Relaxed structures from a DFT study of HCOOH adsorbed on Rh(111) precovered with 9.9 CO per nm²

They can include metastable forms and reference structures, such as a clean host or a free molecule. Learned potentials proposed many of the starting structures, and made any amorphous part.

A slab (C11H2O12Rh64), relaxed in rev-vdW-DF2 with the first 32 atoms held:
89
Lattice="10.7803 0 0 -5.3901 9.336 0 0 0 25" pbc="T T F"
Rh 0 1.556 6
Rh 2.695 1.556 6
Rh 5.39 1.556 6
Rh 8.085 1.556 6
Rh -1.347 3.89 6
Rh 1.347 3.89 6
Rh 4.043 3.89 6
Rh 6.738 3.89 6
Rh -2.695 6.224 6
Rh 0 6.224 6
Rh 2.695 6.224 6
Rh 5.39 6.224 6
Rh -4.043 8.558 6
Rh -1.348 8.558 6
Rh 1.348 8.558 6
Rh 4.043 8.558 6
Rh 1.347 0.778 8.2
Rh 4.043 0.778 8.2
Rh 6.738 0.778 8.2
Rh 9.433 0.778 8.2
Rh 0 3.112 8.2
Rh 2.695 3.112 8.2
Rh 5.39 3.112 8.2
Rh 8.085 3.112 8.2
Rh -1.347 5.446 8.2
Rh 1.347 5.446 8.2
Rh 4.043 5.446 8.2
Rh 6.738 5.446 8.2
Rh -2.695 7.78 8.2
Rh 0 7.78 8.2
Rh 2.695 7.78 8.2
Rh 5.39 7.78 8.2
Rh 5.382 0.004 10.383
Rh 10.776 -0.001 10.355
Rh 1.342 2.344 10.383
Rh 4.035 2.336 10.367
Rh 6.734 2.34 10.381
Rh 9.418 2.342 10.368
Rh 0.008 4.665 10.382
Rh 2.686 4.668 10.38
Rh 5.397 4.666 10.373
Rh 8.076 4.67 10.381
Rh -1.354 7.012 10.379
Rh 1.333 7.012 10.364
Rh 4.042 7.009 10.354
Rh 6.733 7.005 10.366
Rh -2.691 9.332 10.372
Rh 2.701 9.334 10.359
Rh 4.036 8.562 12.488
Rh 2.698 1.565 12.599
Rh 5.399 1.558 12.644
Rh -1.339 3.899 12.636
Rh 1.346 3.874 12.572
Rh 4.04 3.909 12.636
Rh -2.69 6.224 12.634
Rh 0 6.223 12.63
Rh 5.373 6.236 12.646
Rh 0.004 1.544 12.68
Rh 8.091 1.54 12.659
Rh 6.738 3.893 12.662
Rh 2.706 6.244 12.653
Rh -4.059 8.566 12.668
Rh -1.353 8.567 12.661
Rh 1.369 8.569 12.657
C 3.983 2.364 14.038
C 1.071 0.622 14.143
C 6.806 0.741 14.117
C -1.328 2.322 14.082
C -1.307 5.437 14.088
C 3.989 5.509 14.104
C 1.399 7.025 14.065
C 6.681 7.007 14.078
C 6.714 3.887 14.516
C -1.38 8.582 14.514
O 1.342 4.089 14.704
O 3.951 2.338 15.221
O 1.17 0.655 15.315
O 6.768 0.763 15.292
O -1.338 2.359 15.263
O -1.318 5.45 15.266
O 4 5.485 15.282
O 1.364 7.019 15.253
O 6.71 6.973 15.256
O 6.702 3.881 15.662
O -1.39 8.585 15.66
C 1.344 3.732 15.886
H 1.33 2.686 16.22
H 1.369 5.515 16.487
O 1.359 4.598 16.869

A slab (C11H2O12Rh64), relaxed in rev-vdW-DF2 with the first 32 atoms held:
89
Lattice="10.7803 0 0 -5.3901 9.336 0 0 0 25" pbc="T T F"
Rh 0 1.556 6
Rh 2.695 1.556 6
Rh 5.39 1.556 6
Rh 8.085 1.556 6
Rh -1.347 3.89 6
Rh 1.347 3.89 6
Rh 4.043 3.89 6
Rh 6.738 3.89 6
Rh -2.695 6.224 6
Rh 0 6.224 6
Rh 2.695 6.224 6
Rh 5.39 6.224 6
Rh -4.043 8.558 6
Rh -1.348 8.558 6
Rh 1.348 8.558 6
Rh 4.043 8.558 6
Rh 1.347 0.778 8.2
Rh 4.043 0.778 8.2
Rh 6.738 0.778 8.2
Rh 9.433 0.778 8.2
Rh 0 3.112 8.2
Rh 2.695 3.112 8.2
Rh 5.39 3.112 8.2
Rh 8.085 3.112 8.2
Rh -1.347 5.446 8.2
Rh 1.347 5.446 8.2
Rh 4.043 5.446 8.2
Rh 6.738 5.446 8.2
Rh -2.695 7.78 8.2
Rh 0 7.78 8.2
Rh 2.695 7.78 8.2
Rh 5.39 7.78 8.2
Rh 5.386 -0.001 10.385
Rh 1.342 2.349 10.374
Rh 4.037 2.339 10.355
Rh 6.732 2.34 10.378
Rh 9.417 2.339 10.357
Rh 0.006 4.669 10.38
Rh 2.686 4.674 10.379
Rh 5.398 4.667 10.371
Rh 8.072 4.67 10.373
Rh -1.351 7.009 10.379
Rh 1.338 7.013 10.36
Rh 4.037 7.01 10.377
Rh 6.728 7.006 10.357
Rh -2.687 9.328 10.365
Rh 2.696 9.334 10.383
Rh 5.378 9.33 10.364
Rh 0.011 1.55 12.569
Rh 2.676 1.556 12.573
Rh 5.391 1.556 12.649
Rh 8.078 1.553 12.648
Rh 1.345 3.847 12.573
Rh -1.342 3.902 12.63
Rh 4.036 3.906 12.632
Rh -2.688 6.221 12.641
Rh -0.002 6.223 12.63
Rh 2.691 6.229 12.633
Rh 5.377 6.217 12.639
Rh -4.048 8.571 12.582
Rh 6.735 3.892 12.658
Rh -1.381 8.578 12.665
Rh 1.347 8.566 12.651
Rh 4.069 8.574 12.668
C -1.303 2.36 14.011
C 3.993 2.36 14.014
C 6.732 6.997 14.023
C 6.723 0.78 14.101
C -1.315 5.439 14.085
C 3.973 5.44 14.089
C 1.34 6.987 14.062
C 6.726 3.897 14.513
C -1.443 8.614 14.514
C 4.118 8.615 14.518
O 1.338 4.07 14.686
O -1.207 2.309 15.193
O 3.898 2.309 15.197
O 1.338 6.98 15.248
O -4.049 7.095 15.202
O 6.725 0.785 15.279
O -1.316 5.441 15.265
O 3.981 5.441 15.269
O 6.724 3.898 15.659
O -1.463 8.627 15.661
O 4.134 8.629 15.665
C 1.34 3.517 15.788
H 1.346 2.431 15.951
H 1.331 5.175 16.666
O 1.336 4.214 16.899

A slab (C11H2O12Rh64), relaxed in rev-vdW-DF2 with the first 32 atoms held:
89
Lattice="10.7803 0 0 -5.3901 9.336 0 0 0 25" pbc="T T F"
Rh 0 1.556 6
Rh 2.695 1.556 6
Rh 5.39 1.556 6
Rh 8.085 1.556 6
Rh -1.347 3.89 6
Rh 1.347 3.89 6
Rh 4.043 3.89 6
Rh 6.738 3.89 6
Rh -2.695 6.224 6
Rh 0 6.224 6
Rh 2.695 6.224 6
Rh 5.39 6.224 6
Rh -4.043 8.558 6
Rh -1.348 8.558 6
Rh 1.348 8.558 6
Rh 4.043 8.558 6
Rh 1.347 0.778 8.2
Rh 4.043 0.778 8.2
Rh 6.738 0.778 8.2
Rh 9.433 0.778 8.2
Rh 0 3.112 8.2
Rh 2.695 3.112 8.2
Rh 5.39 3.112 8.2
Rh 8.085 3.112 8.2
Rh -1.347 5.446 8.2
Rh 1.347 5.446 8.2
Rh 4.043 5.446 8.2
Rh 6.738 5.446 8.2
Rh -2.695 7.78 8.2
Rh 0 7.78 8.2
Rh 2.695 7.78 8.2
Rh 5.39 7.78 8.2
Rh 2.691 0 10.36
Rh 8.083 0.001 10.377
Rh 1.333 2.335 10.367
Rh 4.037 2.343 10.379
Rh 6.737 2.333 10.362
Rh 9.429 2.334 10.374
Rh -2.685 4.667 10.378
Rh -0.013 4.671 10.378
Rh 2.703 4.663 10.378
Rh 5.38 4.669 10.375
Rh -4.045 7.005 10.359
Rh -1.354 7.004 10.361
Rh 1.338 7.012 10.376
Rh 4.034 7.015 10.363
Rh -5.386 9.335 10.368
Rh 0.004 9.328 10.376
Rh 5.379 1.552 12.627
Rh 8.07 1.567 12.577
Rh 1.356 3.903 12.637
Rh 4.048 3.876 12.568
Rh 6.734 3.904 12.629
Rh -2.71 6.231 12.648
Rh -0.002 6.224 12.633
Rh 2.688 6.216 12.622
Rh 5.398 6.211 12.647
Rh -4.056 8.568 12.554
Rh -1.361 8.56 12.644
Rh -0.002 1.561 12.663
Rh 2.715 1.557 12.666
Rh -1.347 3.858 12.662
Rh 1.371 8.576 12.662
Rh 4.043 8.555 12.678
C 0.043 0.003 14.024
C 6.685 2.365 14.018
C 3.919 0.696 14.104
C 1.551 2.477 14.092
C 1.341 5.465 14.086
C 6.709 5.535 14.103
C 4.016 6.884 14.051
C -1.392 7.009 14.075
C -1.334 3.746 14.514
C 1.443 8.625 14.513
O 4.072 4.059 14.72
O 6.75 2.32 15.2
O 3.994 6.912 15.239
O -5.241 9.291 15.2
O 3.979 0.692 15.282
O 1.501 2.473 15.269
O 1.343 5.476 15.264
O 6.716 5.495 15.28
O -1.364 6.993 15.252
O -1.323 3.693 15.66
O 1.476 8.641 15.66
C 4.123 3.712 15.904
H 4.204 2.669 16.241
H 4.02 5.492 16.503
O 4.082 4.577 16.886

A slab (C11H2O12Rh64), relaxed in rev-vdW-DF2 with the first 32 atoms held:
89
Lattice="10.7803 0 0 -5.3901 9.336 0 0 0 25" pbc="T T F"
Rh 0 1.556 6
Rh 2.695 1.556 6
Rh 5.39 1.556 6
Rh 8.085 1.556 6
Rh -1.347 3.89 6
Rh 1.347 3.89 6
Rh 4.043 3.89 6
Rh 6.738 3.89 6
Rh -2.695 6.224 6
Rh 0 6.224 6
Rh 2.695 6.224 6
Rh 5.39 6.224 6
Rh -4.043 8.558 6
Rh -1.348 8.558 6
Rh 1.348 8.558 6
Rh 4.043 8.558 6
Rh 1.347 0.778 8.2
Rh 4.043 0.778 8.2
Rh 6.738 0.778 8.2
Rh 9.433 0.778 8.2
Rh 0 3.112 8.2
Rh 2.695 3.112 8.2
Rh 5.39 3.112 8.2
Rh 8.085 3.112 8.2
Rh -1.347 5.446 8.2
Rh 1.347 5.446 8.2
Rh 4.043 5.446 8.2
Rh 6.738 5.446 8.2
Rh -2.695 7.78 8.2
Rh 0 7.78 8.2
Rh 2.695 7.78 8.2
Rh 5.39 7.78 8.2
Rh 10.767 0 10.371
Rh 1.343 2.346 10.369
Rh 4.021 2.336 10.374
Rh 6.734 2.343 10.371
Rh 9.424 2.339 10.359
Rh 0.002 4.668 10.378
Rh 2.685 4.672 10.38
Rh 5.397 4.666 10.372
Rh 8.077 4.67 10.373
Rh -4.056 7.024 10.385
Rh -1.346 7.003 10.359
Rh 1.345 7.003 10.364
Rh 4.035 7.008 10.379
Rh -2.689 9.332 10.357
Rh 0 9.333 10.359
Rh 2.695 9.334 10.377
Rh -0.003 1.559 12.548
Rh -1.372 8.571 12.485
Rh 2.711 1.545 12.622
Rh 8.079 1.548 12.633
Rh -1.342 3.901 12.638
Rh 4.048 3.907 12.636
Rh 6.746 3.887 12.647
Rh 2.695 6.224 12.636
Rh 5.38 6.214 12.642
Rh -4.029 8.569 12.639
Rh 5.399 1.537 12.659
Rh 1.349 3.868 12.664
Rh -2.675 6.233 12.665
Rh -0.014 6.237 12.652
Rh 1.33 8.562 12.655
Rh 4.062 8.568 12.659
C 9.435 2.326 14.008
C 4.119 2.36 14.013
C 6.759 6.887 14.049
C 6.621 0.711 14.116
C 4.027 5.445 14.097
C -1.346 5.55 14.114
C 1.286 7.027 14.082
C 1.341 3.816 14.509
C 6.773 3.858 14.503
C 4.052 8.573 14.502
O 1.686 0.508 14.75
O -1.242 2.258 15.186
O 4.061 2.356 15.208
O 6.732 6.956 15.23
O 6.667 0.735 15.292
O 4.02 5.446 15.275
O -1.337 5.501 15.29
O 1.32 7.005 15.26
O 6.79 3.839 15.65
O 1.349 3.786 15.658
O 4.037 8.561 15.651
C 1.606 0.383 15.981
H 3.023 1.581 16.352
H -4.515 9.054 16.462
O 2.363 1.013 16.84
